Relaxed point defects in Ag2GeTeS2 (Cc)

Each is one defect in a periodic cell, named by the atoms that it adds and removes. Nearby atoms may have rearranged, and its site needn't be the most stable one. Unless it was free, the lattice is the bulk crystal's, which may come from another functional.

One Ag vacancy (Ag23Ge12S24Te12), relaxed in r2SCAN+rVV10:
71
Lattice="12.3564 0 -0.0508 -6.1782 -10.7907 0.0254 -12.3012 -21.5813 -13.1756" pbc="T T T"
Ag -14.049 -28.098 -13.132
Ag -7.846 -24.024 -13.078
Ag 0.058 -21.031 -12.795
S -6.259 -27.68 -10.973
S -6.088 -20.628 -10.962
Te -10.226 -20.038 -10.978
S -12.389 -24.264 -10.941
S -1.673 -20.151 -10.899
Te -10.19 -27.483 -10.699
S -14.143 -27.485 -10.643
Te -3.991 -23.83 -10.648
S -8.036 -23.705 -10.591
Ag -4.143 -26.555 -10.111
Ag -10.488 -22.663 -10.117
Ag -4.026 -19.428 -10.075
Ge 0.013 -18.994 -10.082
Ge -12.353 -26.372 -10.032
Ge -6.177 -22.707 -10.023
Ag -1.626 -22.415 -9.877
Ag -7.939 -26.067 -9.801
Ag -7.747 -19.069 -9.821
S -0.142 -18.961 -7.731
S -6.212 -15.43 -7.674
S -6.196 -22.64 -7.641
S 4.374 -12.235 -7.454
Te -10.238 -22.892 -7.378
S -8.029 -19.483 -7.365
Te 2.171 -15.847 -7.382
Te -4.006 -19.433 -7.325
S -1.842 -15.719 -7.346
Ge -0.066 -16.854 -6.769
Ag -4.189 -16.709 -6.787
Ge -6.188 -13.306 -6.755
Ag 2.018 -13.127 -6.844
Ge -6.211 -20.537 -6.706
Ag -10.517 -20.204 -6.656
Ag -1.6 -20.747 -6.467
Ag -7.778 -17.167 -6.502
Ag -1.733 -13.375 -6.449
S -0.153 -16.94 -4.399
S -6.232 -13.338 -4.358
S -0.2 -9.763 -4.367
S -8.018 -16.525 -4.078
Te 2.147 -12.96 -4.095
S 4.335 -9.406 -4.08
Te -4.059 -16.656 -4.03
S -1.879 -12.963 -3.974
Te -4.021 -9.229 -3.961
Ag 1.879 -15.675 -3.534
Ge -6.204 -15.458 -3.455
Ag -4.254 -11.956 -3.437
Ge -0.052 -11.867 -3.448
Ag 1.86 -8.605 -3.42
Ge 6.074 -8.236 -3.422
Ag -1.736 -15.319 -3.138
Ag 4.465 -11.695 -3.052
Ag -1.858 -7.733 -2.713
S 0.058 -11.866 -1.08
S 5.65 -8.067 -1.149
S -0.128 -4.683 -1.09
Te 8.309 -5.05 -0.818
Te 2.314 -8.76 -0.711
S 4.275 -4.821 -0.676
Te 2.023 -1.211 -0.7
S -1.917 -8.944 -0.59
S 10.652 -1.257 -0.61
Ag 1.954 -6.037 -0.311
Ge 0.061 -9.738 -0.177
Ge 6.044 -6.034 -0.199
Ag 8.31 -2.302 -0.247
Ge -0.018 -2.616 -0.129
